Relaxed surfaces of La2SeCl2F2 (R-3m)

Miller indices refer to the conventional cell with roughly a = 4.2 Å, c = 33.4 Å. A slab's termination, or an adsorbate's site, needn't be the most stable one. Unless it was free, the lattice is the bulk crystal's, which may come from another functional.

A (0001) slab (4 Cl, 4 F, 4 La and 2 Se atoms), relaxed in r2SCAN+rVV10:
14
Lattice="4.1909 0 0 -2.0954 3.6294 0 0 0 33.6128" pbc="T T F"
Cl 0 0 7.807
F 0 2.42 9.538
La 2.095 1.21 9.553
Se 0 0 11.625
F 2.095 1.21 13.712
La 0 2.42 13.697
Cl 0 0 15.431
Cl 0 2.42 18.182
La 0 0 19.916
F 2.095 1.21 19.901
Se 0 2.42 21.987
F 0 0 24.075
La 2.095 1.21 24.059
Cl 0 2.42 25.805

A (0001) slab (6 Cl, 6 F, 6 La and 3 Se atoms), relaxed in r2SCAN+rVV10 with the first 7 atoms held:
21
Lattice="4.1909 0 0 -2.0954 3.6294 0 0 0 43.9732" pbc="T T F"
Cl 0 2.42 18.18
La 0 0 19.915
F 2.095 1.21 19.899
Se 0 2.42 21.987
F 0 0 24.074
La 2.095 1.21 24.058
Cl 0 2.42 25.793
Cl 0 0 7.807
F 0 2.42 9.538
La 2.095 1.21 9.553
Se 0 0 11.625
F 2.095 1.21 13.712
La 0 2.42 13.697
Cl 0 0 15.431
Cl 2.095 1.21 28.542
F 0 0 30.261
La 0 2.42 30.277
Se 2.095 1.21 32.348
La 0 0 34.42
F 0 2.42 34.436
Cl 2.095 1.21 36.166
